Relaxed structures from a DFT study of interstitial H near the interface of amorphous Al2O3 on amorphous In3GaZn2O8

They can include metastable forms and reference structures, such as a clean host or a free molecule. Learned potentials proposed many of the starting structures, and made any amorphous part.

A periodic cell (Al52Ga10HIn30O158Zn20, charge +1), relaxed in r2SCAN:
271
Lattice="11 0 0 0 11 0 0 0 26.1985" pbc="T T T"
O 7.528 9.471 0.248
O 0.327 10.071 0.198
In 8.245 3.509 0.384
In 2.549 3.763 0.631
O 5.545 7.159 0.625
Zn 6.909 0.234 0.8
Zn 3.575 0.354 0.761
O 9.219 5.182 1.001
Ga 5.732 5.269 1.045
In 3.468 7.458 1.091
In 9.386 9.111 1.083
O 5.967 3.194 1.153
O 1.316 7.734 1.152
O 3.854 5.224 1.416
In 0.086 6.032 1.405
Zn 0.052 2.434 1.605
O 9.185 2.242 1.71
O 3.273 9.686 1.726
O 3.298 2.049 1.905
Zn 1.336 9.715 1.941
O 1.034 3.996 2.259
O 5.857 0.115 2.44
O 9.45 7.492 2.416
O 0.87 0.801 2.552
O 8.866 10.52 2.583
Zn 8.461 5.727 2.706
In 5.333 2.128 2.801
O 6.525 5.636 2.763
O 3.954 7.281 3.154
Zn 4.146 5.207 3.41
Ga 10.343 0.108 3.502
Ga 2.349 1.542 3.454
Zn 8.888 2.743 3.529
In 4.312 9.476 3.542
O 0.588 6.527 3.621
O 0.258 9.45 3.629
O 7.174 1.984 3.934
O 9.457 4.521 4.015
Ga 10.212 7.748 4.12
In 7.29 10.712 4.145
O 4.719 3.542 4.222
O 6.17 8.943 4.221
O 3.58 0.394 4.268
In 0.665 4.455 4.312
Zn 2.336 7.141 4.281
O 10.053 1.511 4.611
In 6.439 6.908 4.566
O 2.674 5.308 4.824
O 1.788 2.588 4.865
O 8.563 7.147 5.029
O 2.989 8.733 5.216
Zn 1.216 9.497 5.353
In 6.36 2.892 5.63
O 8.865 10.17 5.587
O 6.878 5.005 5.68
O 10.879 8.116 5.906
Zn 4.355 0.508 6.034
O 6.4 0.514 5.997
In 3.202 3.865 6.129
In 8.985 5.03 6.055
O 0.128 4.842 6.323
O 5.215 6.97 6.292
In 9.166 1.05 6.476
Zn 1.216 1.579 6.481
O 4.567 2.374 6.618
O 8.182 2.975 6.765
O 1.282 10.658 6.843
In 8.906 8.43 6.853
Zn 0.433 6.581 7.047
In 3.926 8.295 7.116
Zn 5.896 5.492 7.307
O 10.67 1.891 7.535
O 4.341 10.338 7.625
O 2.163 2.847 7.695
O 9.404 6.461 7.66
O 1.827 7.776 7.871
O 7.211 8.782 8.024
In 6.471 10.798 8.015
O 4.222 4.723 8.073
Ga 0.973 9.489 8.195
O 8.396 0.585 8.423
In 4.03 2.575 8.688
O 10.229 9.197 8.811
O 5.979 1.745 8.928
In 7.822 2.804 8.86
O 6.892 4.845 8.914
In 0.416 3.04 9.02
Zn 8.679 5.654 9.251
O 4.399 8.079 9.255
O 9.525 3.914 9.716
Zn 2.371 7.54 9.795
O 1.853 9.706 9.823
In 6.609 8.222 9.941
In 3.983 10.157 9.861
O 3.288 1.14 10.045
In 4.919 5.214 10.022
In 9.308 0.143 10.221
O 6.094 10.261 10.234
Ga 10.225 8.1 10.348
O 10.883 1.438 10.445
O 1.854 3.699 10.356
O 8.573 7.246 10.434
Zn 1.508 0.472 10.625
O 4.678 3.287 10.731
O 0.618 6.97 10.653
Zn 6.011 1.678 10.934
O 8.004 1.772 10.885
O 3.272 6.295 11.026
O 6.08 6.52 11.137
Ga 3.06 2.732 11.539
O 9.938 9.554 11.56
In 1.494 5.279 11.697
In 9.309 3.106 11.818
O 3.732 9.519 12.001
Zn 7.915 6.422 12.141
O 2.09 1.318 12.326
In 4.54 7.463 12.277
O 10.882 4.251 12.572
O 7.96 4.567 12.583
O 5.275 1.267 12.674
O 6.264 8.6 12.651
O 2.837 4.066 12.833
Zn 5.524 10.379 12.765
O 9.92 1.445 13.231
Ga 9.911 8.959 13.326
Ga 0.703 1.569 13.429
O 8.694 7.586 13.531
In 2.455 9.287 13.595
O 0.606 8.302 13.822
O 3.429 7.442 13.99
Ga 5.845 2.108 14.19
O 5.647 3.954 14.184
Al 7.509 4.25 14.265
Al 0.015 4.263 14.323
Zn 3.805 4.559 14.325
O 1.515 0.063 14.521
H 2.326 0.605 14.543
O 7.653 2.455 14.487
In 7.083 8.509 14.58
O 6.333 10.47 14.646
O 1.174 5.49 14.721
O 0.839 2.78 14.773
O 9.495 9.981 14.835
O 9.414 4.537 15.016
In 9.085 1.119 15.217
Al 0.739 7.117 15.16
O 7.24 5.72 15.35
O 3.101 9.41 15.63
O 5.17 1.591 15.89
O 3.981 5.776 15.886
O 10.149 7.269 15.942
Al 3.658 7.649 15.88
O 5.587 7.682 15.918
Al 8.919 5.965 15.989
Al 6.093 0.086 16.262
O 2.91 3.523 16.266
Al 9.718 8.997 16.343
Al 5.711 5.844 16.384
O 1.942 7.112 16.407
Al 1.885 10.43 16.398
Al 2.205 5.231 16.526
Al 1.18 2.607 16.567
O 8.021 8.523 16.601
O 10.324 2.017 16.726
O 7.774 0.406 16.774
O 2.057 1.1 16.848
Al 4.447 2.89 16.94
O 0.293 9.709 16.926
O 0.511 4.276 17.059
O 5.678 4.179 17.2
Al 9.723 3.557 17.428
O 5.454 9.868 17.367
O 8.826 5.139 17.546
Al 6.483 8.286 17.483
O 7.978 2.869 17.841
O 6.577 6.419 17.944
O 3.917 7.763 17.88
Al 7.2 4.441 18.116
O 2.577 10.212 18.184
Al 7.87 1.21 18.347
O 2.458 5.306 18.326
O 4.162 2.03 18.439
Al 4.101 9.406 18.388
Al 2.509 1.129 18.717
O 1.372 2.56 18.727
Al 0.791 9.602 18.697
Al 2.669 6.952 18.854
Al 1.062 4.383 19.031
O 6.425 0.6 19.174
O 10.136 3.475 19.212
O 1.293 7.995 19.169
O 6.771 8.569 19.236
O 10.103 9.096 19.25
O 9.292 0.859 19.354
O 10.982 5.75 19.438
O 0.784 0.21 19.532
Al 10.84 1.842 19.524
Al 7.159 6.828 19.678
O 7.437 4.758 19.864
Al 10.617 7.433 19.903
Al 5.037 1.565 19.96
Al 9.376 5.043 19.953
O 8.87 6.823 20.016
O 4.49 9.39 20.157
Al 6.336 10.01 20.313
Al 9.423 10.341 20.268
O 3.312 0.891 20.388
O 3.388 6.783 20.478
O 1.815 4.296 20.836
O 5.885 6.42 20.864
O 5.863 2.858 20.953
O 7.926 10.22 21.089
O 0.416 1.906 21.248
Al 6.08 4.664 21.311
Al 4.765 7.777 21.276
O 5.519 0.394 21.395
Al 0.919 0.197 21.468
O 2.041 9.831 21.537
Al 3.753 10.505 21.494
O 9.771 4.659 21.638
Al 2.893 5.507 21.579
O 0.081 7.45 21.62
O 10.379 10.403 21.725
O 6.109 8.807 21.966
Al 1.343 3.109 22.058
O 4.312 4.601 22.183
Al 6.448 1.709 22.293
Al 1.648 8.155 22.373
Al 0.054 5.768 22.52
O 3.571 8.252 22.57
O 8.119 2.276 22.674
O 1.836 6.3 22.75
Al 7.5 9.57 22.674
O 7.131 4.853 22.82
O 2.732 2.425 22.983
Al 8.753 4.058 22.956
O 0.603 4.051 23.304
O 3.932 10.914 23.303
O 0.979 0.427 23.421
Al 10.402 9.99 23.426
Al 4.097 3.431 23.503
O 8.93 8.895 23.476
O 6.988 0.083 23.583
O 5.541 2.409 23.68
O 9.81 5.892 23.803
Al 2.609 0.882 23.877
O 0.699 8.803 23.853
O 4.95 6.416 24.097
Al 8.474 1.467 24.247
Al 6.505 5.754 24.234
Al 4.091 7.889 24.201
Al 9.204 7.377 24.432
Al 5.363 10.792 24.355
O 9.788 0.313 24.556
O 9.292 3.355 24.579
O 7.504 7.107 24.841
O 5.336 9.084 24.81
Al 0.021 3.869 24.938
O 3.966 3.399 25.289
O 2.769 8.04 25.338
Al 0.483 0.616 25.352
O 2.303 0.643 25.554
Al 5.647 2.597 25.588
O 6.556 4.592 25.571
Al 0.977 8.409 25.618
O 7.418 1.779 25.654
O 5.146 0.766 25.828
O 0.402 2.343 25.841
O 10.219 7.774 25.814
Al 6.504 8.207 25.826
O 0.986 4.959 25.949

A periodic cell (Al52Ga10HIn30O158Zn20, net moment 1 μB), relaxed in r2SCAN:
271
Lattice="11 0 0 0 11 0 0 0 26.1985" pbc="T T T"
O 7.544 9.49 0.238
O 0.336 10.076 0.204
In 8.228 3.537 0.413
In 2.561 3.764 0.642
O 5.538 7.177 0.605
Zn 6.939 0.253 0.806
Zn 3.599 0.354 0.775
O 9.229 5.203 1
Ga 5.731 5.29 1.04
O 5.978 3.207 1.14
In 3.466 7.472 1.1
In 9.396 9.115 1.085
O 1.313 7.743 1.154
O 3.856 5.237 1.409
In 0.097 6.035 1.432
Zn 0.049 2.453 1.624
O 9.183 2.261 1.714
O 3.273 9.684 1.729
O 3.29 2.057 1.902
Zn 1.339 9.722 1.961
O 1.039 4.01 2.271
O 5.847 0.133 2.416
O 9.445 7.51 2.423
O 0.864 0.816 2.544
O 8.86 10.537 2.569
O 6.53 5.649 2.743
Zn 8.462 5.747 2.711
In 5.333 2.141 2.787
O 3.934 7.279 3.163
Zn 4.13 5.212 3.416
Ga 10.337 0.122 3.491
Ga 2.335 1.565 3.464
Zn 8.876 2.755 3.542
O 0.569 6.537 3.628
O 0.248 9.465 3.641
In 4.286 9.471 3.566
O 7.166 1.993 3.925
O 9.444 4.534 4.017
Ga 10.194 7.759 4.138
In 7.27 10.72 4.131
O 4.705 3.544 4.194
O 6.165 8.938 4.179
O 3.527 0.379 4.261
In 0.646 4.462 4.328
Zn 2.314 7.148 4.299
O 10.05 1.517 4.606
In 6.424 6.908 4.569
O 2.657 5.315 4.823
O 1.766 2.599 4.884
O 8.546 7.154 5.038
O 2.965 8.732 5.234
Zn 1.195 9.511 5.384
In 6.312 2.894 5.617
O 8.808 10.182 5.611
O 6.845 5.009 5.673
O 6.312 0.515 5.938
O 10.854 8.13 5.92
Zn 4.277 0.511 6.033
In 8.953 5.03 6.066
In 3.143 3.912 6.182
O 0.103 4.862 6.33
O 5.221 6.995 6.312
In 9.167 1.069 6.473
Zn 1.194 1.597 6.519
O 4.498 2.383 6.593
O 8.145 2.971 6.738
In 8.874 8.438 6.878
O 1.268 10.67 6.878
Zn 0.387 6.596 7.082
In 3.893 8.279 7.142
Zn 5.878 5.499 7.318
O 10.643 1.908 7.566
O 4.325 10.327 7.627
O 2.109 2.878 7.735
O 9.356 6.462 7.681
O 1.794 7.79 7.9
In 6.442 10.801 7.931
O 4.186 4.721 8.067
O 7.197 8.836 8.1
Ga 0.944 9.51 8.239
O 8.347 0.609 8.402
In 3.989 2.549 8.671
In 7.777 2.793 8.842
O 10.181 9.21 8.814
O 5.938 1.711 8.862
O 6.838 4.816 8.915
In 0.368 3.07 9.075
Zn 8.626 5.626 9.274
O 4.413 8.091 9.275
O 9.44 3.863 9.714
Zn 2.274 7.522 9.825
O 1.797 9.693 9.886
In 3.932 10.123 9.862
O 3.248 1.093 9.975
In 4.846 5.2 10.03
In 6.564 8.229 9.999
In 9.292 0.098 10.171
O 1.794 3.851 10.372
O 8.502 7.223 10.442
Ga 10.144 8.092 10.354
O 10.856 1.416 10.46
O 6.016 10.313 10.467
Zn 1.51 0.511 10.685
O 4.638 3.228 10.729
O 0.522 6.957 10.655
Zn 5.941 1.556 10.839
O 7.916 1.667 10.926
O 3.198 6.321 11.033
O 6.02 6.469 11.156
Ga 2.943 2.929 11.516
O 9.858 9.539 11.552
In 9.269 2.947 11.831
In 1.38 5.401 11.879
O 3.759 9.529 12.041
Zn 7.868 6.398 12.17
In 4.486 7.424 12.304
O 2.257 1.39 12.363
O 10.877 3.991 12.446
O 7.986 4.53 12.605
Zn 5.622 10.24 12.621
O 6.296 8.451 12.702
H 4.127 1.194 12.757
O 5.116 1.212 12.764
O 2.905 4.2 12.845
O 10.075 1.412 13.316
Ga 9.933 8.955 13.312
O 8.734 7.544 13.543
Ga 0.899 1.458 13.605
In 2.472 9.412 13.656
O 0.627 8.375 13.78
O 3.408 7.483 14.018
O 0.864 5.673 14.054
O 5.673 3.863 14.234
Al 10.961 4.2 14.175
Ga 5.892 2.035 14.299
Al 7.534 4.192 14.267
O 7.695 2.368 14.416
Zn 3.852 4.522 14.38
In 7.155 8.523 14.597
O 6.341 10.507 14.593
O 1.38 10.957 14.554
O 0.969 2.884 14.759
O 9.41 9.918 14.833
Al 0.731 7.089 14.996
O 9.44 4.442 15.063
In 9.176 1.067 15.205
O 7.277 5.67 15.352
O 3.079 9.371 15.725
O 4.053 5.762 15.922
O 10.194 7.245 15.909
Al 3.647 7.625 15.865
O 5.627 7.677 15.933
O 5.22 1.551 15.97
Al 8.966 5.947 15.952
O 1.926 6.887 16.242
Al 6.145 0.036 16.263
O 3.009 3.528 16.303
Al 9.762 8.961 16.331
Al 1.841 10.523 16.264
Al 5.774 5.849 16.396
Al 1.237 2.642 16.528
O 8.064 8.496 16.63
O 10.398 2.054 16.697
Al 2.366 5.191 16.706
O 7.818 0.398 16.765
O 2.071 1.138 16.882
O 0.295 9.727 16.927
Al 4.523 2.873 16.991
O 0.639 4.327 17.032
O 5.733 4.173 17.225
Al 9.773 3.584 17.375
O 5.49 9.84 17.372
O 8.879 5.164 17.539
Al 6.525 8.272 17.492
O 8.034 2.88 17.805
O 3.863 7.751 17.869
O 6.613 6.413 17.961
Al 7.261 4.449 18.117
O 2.591 10.257 18.218
Al 7.897 1.224 18.329
Al 4.087 9.408 18.346
O 4.187 2.044 18.482
O 2.541 5.309 18.459
Al 2.526 1.134 18.727
Al 0.832 9.634 18.671
O 1.417 2.59 18.786
Al 2.7 6.973 18.951
Al 1.091 4.388 19.087
O 6.45 0.616 19.158
O 10.184 3.507 19.174
O 1.315 8.012 19.155
O 6.803 8.562 19.244
O 9.312 0.892 19.349
O 10.139 9.114 19.261
O 0.022 5.773 19.439
O 0.784 0.231 19.544
Al 10.867 1.867 19.523
Al 7.192 6.83 19.691
O 7.483 4.757 19.867
Al 9.416 5.058 19.945
Al 10.646 7.458 19.902
Al 5.058 1.564 19.985
O 8.904 6.832 20.026
O 4.512 9.386 20.137
Al 6.356 10.017 20.292
Al 9.455 10.369 20.26
O 3.321 0.902 20.42
O 3.406 6.808 20.555
O 1.81 4.335 20.9
O 5.906 6.415 20.862
O 5.899 2.857 20.97
O 7.948 10.238 21.069
O 0.416 1.928 21.262
Al 6.11 4.66 21.318
Al 4.804 7.79 21.303
O 5.546 0.389 21.385
Al 0.936 0.216 21.459
O 2.045 9.837 21.533
Al 3.764 10.494 21.49
O 9.815 4.66 21.626
Al 2.915 5.52 21.644
O 0.123 7.454 21.617
O 10.391 10.43 21.73
O 6.147 8.809 21.964
Al 1.339 3.119 22.09
O 4.336 4.595 22.196
Al 6.491 1.696 22.311
Al 1.669 8.18 22.388
Al 0.081 5.782 22.523
O 3.598 8.311 22.58
O 8.151 2.312 22.69
Al 7.526 9.601 22.661
O 7.155 4.878 22.822
O 1.86 6.329 22.804
O 2.732 2.437 23.002
Al 8.793 4.12 22.972
O 0.607 4.071 23.334
O 3.949 10.935 23.295
O 0.993 0.438 23.422
Al 10.423 10.026 23.431
Al 4.115 3.421 23.509
O 8.95 8.926 23.473
O 6.99 0.104 23.559
O 5.56 2.408 23.682
O 9.78 5.909 23.762
Al 2.622 0.884 23.88
O 0.711 8.825 23.857
O 4.962 6.451 24.054
Al 6.511 5.781 24.227
Al 4.102 7.92 24.21
Al 8.538 1.547 24.27
Al 9.206 7.401 24.42
Al 5.379 10.815 24.35
O 9.812 0.346 24.569
O 9.314 3.378 24.6
O 7.508 7.136 24.834
O 5.345 9.11 24.815
Al 0.043 3.868 24.971
O 3.982 3.407 25.29
O 2.775 8.052 25.341
Al 0.507 0.62 25.374
O 2.324 0.635 25.556
Al 5.659 2.599 25.586
O 6.56 4.623 25.565
Al 0.981 8.418 25.623
O 7.437 1.801 25.651
O 5.16 0.78 25.825
O 10.225 7.783 25.799
Al 6.512 8.232 25.827
O 0.43 2.347 25.859
O 0.997 4.971 25.965

A periodic cell (Al52Ga10HIn30O158Zn20, net moment 1 μB), relaxed in r2SCAN:
271
Lattice="11 0 0 0 11 0 0 0 26.1985" pbc="T T T"
O 7.543 9.489 0.237
O 0.335 10.075 0.2
In 8.225 3.535 0.41
In 2.557 3.757 0.642
O 5.534 7.174 0.603
Zn 6.947 0.254 0.811
Zn 3.602 0.352 0.776
O 9.232 5.199 0.989
Ga 5.728 5.286 1.036
O 5.976 3.203 1.144
In 3.463 7.469 1.096
In 9.395 9.114 1.083
O 1.312 7.741 1.152
O 3.853 5.232 1.407
In 0.098 6.031 1.431
Zn 0.045 2.439 1.626
O 9.178 2.256 1.709
O 3.273 9.682 1.726
O 3.292 2.053 1.905
Zn 1.339 9.723 1.956
O 1.037 3.998 2.267
O 5.851 0.133 2.416
O 9.446 7.505 2.416
O 0.865 0.804 2.547
O 8.859 10.537 2.563
O 6.535 5.644 2.732
Zn 8.468 5.74 2.702
In 5.331 2.137 2.794
O 3.939 7.275 3.156
Zn 4.13 5.21 3.41
Ga 10.333 0.11 3.5
Ga 2.338 1.55 3.462
Zn 8.872 2.751 3.535
O 0.568 6.527 3.621
O 0.249 9.456 3.634
In 4.291 9.466 3.559
O 7.164 1.986 3.93
O 9.449 4.528 4.006
Ga 10.197 7.755 4.132
In 7.275 10.716 4.138
O 4.708 3.546 4.205
O 6.171 8.936 4.168
O 3.553 0.381 4.257
In 0.65 4.449 4.324
Zn 2.312 7.142 4.285
In 6.434 6.906 4.547
O 10.053 1.522 4.596
O 2.655 5.309 4.809
O 1.776 2.586 4.879
O 8.55 7.152 5.026
O 2.962 8.726 5.219
Zn 1.194 9.507 5.375
In 6.331 2.887 5.627
O 8.847 10.174 5.579
O 6.86 5.003 5.651
O 10.861 8.121 5.914
Zn 4.322 0.5 6.023
O 6.353 0.498 5.971
In 3.173 3.894 6.148
In 8.963 5.026 6.054
O 0.106 4.847 6.325
O 5.221 6.989 6.277
In 9.179 1.064 6.462
Zn 1.217 1.589 6.524
O 4.524 2.369 6.597
O 8.162 2.973 6.74
In 8.872 8.435 6.866
O 1.279 10.658 6.873
Zn 0.397 6.584 7.069
In 3.888 8.252 7.123
Zn 5.897 5.508 7.286
O 10.66 1.902 7.559
O 4.329 10.301 7.595
O 2.129 2.891 7.716
O 9.373 6.463 7.659
O 1.803 7.766 7.895
O 4.194 4.739 8.02
In 6.452 10.773 7.988
O 7.2 8.782 8.097
Ga 0.959 9.481 8.222
O 8.362 0.583 8.368
In 4.007 2.568 8.669
In 7.795 2.785 8.841
O 10.202 9.2 8.815
O 5.949 1.713 8.906
O 6.844 4.832 8.89
In 0.384 3.105 9.043
Zn 8.634 5.636 9.24
O 4.373 8.062 9.28
O 9.46 3.893 9.688
Zn 2.324 7.527 9.836
In 3.946 10.164 9.775
O 1.83 9.698 9.863
O 3.22 1.117 9.951
In 4.862 5.225 9.97
In 6.54 8.204 10.025
In 9.295 0.082 10.138
O 6.007 10.25 10.318
O 10.812 1.451 10.426
O 1.814 3.815 10.386
O 8.53 7.216 10.439
Ga 10.177 8.082 10.353
Zn 1.452 0.537 10.577
O 4.631 3.281 10.686
O 0.571 6.962 10.665
Zn 5.978 1.666 10.91
O 7.969 1.682 10.858
O 3.24 6.317 11.069
O 6.093 6.394 11.195
Ga 2.996 2.862 11.533
O 9.884 9.546 11.536
In 9.315 2.919 11.804
In 1.409 5.357 11.866
Zn 7.985 6.304 12.126
H 3.226 0.091 12.221
O 3.557 10.147 12.165
O 2.132 1.373 12.293
O 10.864 4.023 12.457
In 4.591 7.067 12.482
O 8.021 4.481 12.631
O 5.344 1.285 12.686
O 6.035 8.547 12.687
Zn 5.579 10.393 12.731
O 2.946 4.172 12.841
O 10.044 1.406 13.316
Ga 9.9 8.983 13.302
O 8.641 7.61 13.465
Ga 0.863 1.436 13.605
In 2.407 9.37 13.718
O 0.58 8.339 13.768
O 3.391 7.524 14.017
O 0.911 5.65 14.074
Ga 5.907 2.062 14.217
Al 10.959 4.207 14.188
O 5.685 3.912 14.256
Al 7.55 4.197 14.303
O 7.705 2.408 14.524
Zn 3.806 4.366 14.454
In 7.079 8.499 14.56
O 6.376 10.465 14.647
O 1.34 10.952 14.58
O 0.961 2.873 14.749
O 9.416 9.929 14.832
Al 0.707 7.067 15.003
O 9.454 4.477 15.099
In 9.156 1.067 15.219
O 7.277 5.696 15.361
O 3.045 9.361 15.753
O 5.244 1.562 15.933
O 4.028 5.767 15.918
O 10.171 7.253 15.891
Al 3.626 7.624 15.907
O 5.595 7.669 15.931
Al 8.947 5.967 15.995
Al 6.156 0.054 16.278
O 3.02 3.522 16.283
O 1.904 6.895 16.253
Al 9.737 8.971 16.323
Al 1.816 10.528 16.289
Al 5.755 5.838 16.392
Al 1.218 2.636 16.519
O 8.047 8.466 16.608
O 10.393 2.059 16.701
Al 2.357 5.192 16.707
O 7.834 0.38 16.799
O 2.063 1.146 16.891
O 0.271 9.729 16.943
Al 4.54 2.848 16.974
O 0.648 4.324 17.028
O 5.723 4.172 17.228
Al 9.761 3.586 17.378
O 5.478 9.845 17.374
Al 6.515 8.275 17.485
O 8.87 5.168 17.57
O 8.027 2.883 17.818
O 3.847 7.756 17.878
O 6.595 6.413 17.96
Al 7.245 4.448 18.128
O 2.577 10.262 18.225
Al 7.898 1.228 18.346
Al 4.077 9.416 18.351
O 4.189 2.034 18.471
O 2.537 5.309 18.459
Al 2.522 1.14 18.733
Al 0.816 9.636 18.684
O 1.417 2.594 18.802
Al 2.686 6.973 18.959
Al 1.088 4.389 19.094
O 6.446 0.618 19.163
O 10.184 3.511 19.174
O 1.306 8.015 19.163
O 6.796 8.565 19.239
O 10.129 9.117 19.279
O 9.309 0.903 19.37
O 0.018 5.777 19.438
Al 10.865 1.872 19.535
O 0.774 0.234 19.556
Al 7.181 6.834 19.69
O 7.471 4.759 19.875
Al 9.409 5.061 19.941
Al 10.636 7.46 19.909
Al 5.054 1.565 19.985
O 8.894 6.833 20.026
O 4.505 9.388 20.139
Al 6.351 10.017 20.292
Al 9.451 10.376 20.272
O 3.319 0.907 20.42
O 3.398 6.81 20.559
O 1.804 4.34 20.906
O 5.897 6.418 20.862
O 5.892 2.858 20.97
O 7.941 10.237 21.072
O 0.411 1.931 21.273
Al 6.106 4.662 21.319
Al 4.797 7.792 21.304
O 5.54 0.39 21.387
Al 0.929 0.219 21.473
O 2.04 9.842 21.538
Al 3.76 10.499 21.494
O 9.811 4.663 21.623
O 0.117 7.453 21.623
Al 2.912 5.523 21.651
O 10.383 10.435 21.744
O 6.141 8.81 21.963
Al 1.337 3.123 22.096
O 4.332 4.596 22.199
Al 6.487 1.697 22.312
Al 1.664 8.182 22.392
Al 0.076 5.782 22.525
O 3.593 8.312 22.582
O 8.146 2.312 22.688
Al 7.519 9.6 22.663
O 7.151 4.879 22.822
O 1.855 6.332 22.809
O 2.731 2.44 23.005
Al 8.79 4.121 22.971
O 0.603 4.073 23.337
O 3.947 10.936 23.299
O 0.993 0.442 23.43
Al 10.412 10.021 23.44
Al 4.115 3.422 23.512
O 8.941 8.921 23.476
O 6.987 0.103 23.56
O 5.557 2.408 23.683
O 9.773 5.905 23.763
Al 2.623 0.888 23.887
O 0.707 8.827 23.859
O 4.957 6.45 24.054
Al 6.506 5.779 24.228
Al 4.1 7.92 24.21
Al 8.536 1.548 24.269
Al 9.2 7.396 24.422
Al 5.378 10.814 24.352
O 9.807 0.345 24.572
O 9.311 3.375 24.598
O 7.503 7.131 24.837
O 5.343 9.109 24.814
Al 0.039 3.869 24.974
O 3.979 3.404 25.292
O 2.772 8.053 25.34
Al 0.506 0.62 25.372
O 2.324 0.64 25.563
O 7.434 1.8 25.65
Al 5.657 2.596 25.588
O 6.554 4.618 25.563
Al 0.979 8.417 25.623
O 5.159 0.779 25.826
O 10.223 7.782 25.797
Al 6.509 8.231 25.828
O 0.426 2.346 25.86
O 0.998 4.971 25.965
